Relaxed crystal structures

Sr4MnTiO8 (Cmmm), relaxed in r2SCAN+U:
{"group": "Cmmm", "cell": {"a": 5.424, "b": 12.557, "c": 5.423}, "sites": [["Sr", "4i", 0, 0.3544, 0], ["Sr", "4j", 0, 0.1445, 0.5], ["Mn", "2a", 0, 0, 0], ["Ti", "2c", 0.5, 0, 0.5], ["O", "4i", 0, 0.1553, 0], ["O", "4j", 0, 0.342, 0.5], ["O", "8o", 0.2466, 0, 0.2461]]}

Mg4MnTiO8 (P2/m), relaxed in r2SCAN+U:
{"group": "P2/m", "cell": {"a": 5.244, "b": 5.182, "c": 6.041, "beta": 115.39}, "sites": [["Mg", "2m", 0.3225, 0, 0.686], ["Mg", "2n", 0.1266, 0.5, 0.306], ["Mn", "1a", 0, 0, 0], ["Ti", "1e", 0.5, 0.5, 0], ["O", "2m", 0.0643, 0, 0.3264], ["O", "2n", 0.2465, 0.5, 0.666], ["O", "4o", 0.293, 0.2461, 0.0992]]}

Ca4MnTiO8 (Cmmm), relaxed in r2SCAN+U:
{"group": "Cmmm", "cell": {"a": 5.307, "b": 11.865, "c": 5.304}, "sites": [["Ca", "4i", 0, 0.3532, 0], ["Ca", "4j", 0, 0.1453, 0.5], ["Mn", "2a", 0, 0, 0], ["Ti", "2c", 0.5, 0, 0.5], ["O", "4i", 0, 0.1625, 0], ["O", "4j", 0, 0.3341, 0.5], ["O", "8o", 0.2464, 0, 0.2459]]}

Ra4MnTiO8 (Cmmm), relaxed in r2SCAN+U:
{"group": "Cmmm", "cell": {"a": 5.697, "b": 13.813, "c": 5.696}, "sites": [["Ra", "4i", 0, 0.3557, 0], ["Ra", "4j", 0, 0.1436, 0.5], ["Mn", "2a", 0, 0, 0], ["Ti", "2c", 0.5, 0, 0.5], ["O", "4i", 0, 0.1398, 0], ["O", "4j", 0, 0.3592, 0.5], ["O", "8o", 0.2467, 0, 0.2462]]}

Sr2MnTiO6 (Fm-3m), relaxed in r2SCAN+U:
{"group": "Fm-3m", "cell": {"a": 7.702}, "sites": [["Sr", "8c", 0.25, 0.25, 0.25], ["Mn", "4a", 0, 0, 0], ["Ti", "4b", 0.5, 0.5, 0.5], ["O", "24e", 0.2465, 0, 0]]}

Ba2MnTiO6 (Fm-3m), relaxed in r2SCAN+U:
{"group": "Fm-3m", "cell": {"a": 7.899}, "sites": [["Ba", "8c", 0.25, 0.25, 0.25], ["Mn", "4a", 0, 0, 0], ["Ti", "4b", 0.5, 0.5, 0.5], ["O", "24e", 0.2471, 0, 0]]}

Ca4MnTiO8 (P-1), relaxed in r2SCAN+U:
{"group": "P-1", "cell": {"a": 5.265, "b": 5.297, "c": 6.573, "alpha": 89.89, "beta": 114.1, "gamma": 90.05}, "sites": [["Ca", "2i", 0.3619, 0.0097, 0.7018], ["Ca", "2i", 0.8608, 0.4907, 0.704], ["Mn", "1a", 0, 0, 0], ["Ti", "1e", 0.5, 0.5, 0], ["O", "2i", 0.1693, 0.9693, 0.3218], ["O", "2i", 0.6704, 0.5323, 0.3281], ["O", "2i", 0.2173, 0.2849, 0.0199], ["O", "2i", 0.7248, 0.2068, 0.0206]]}
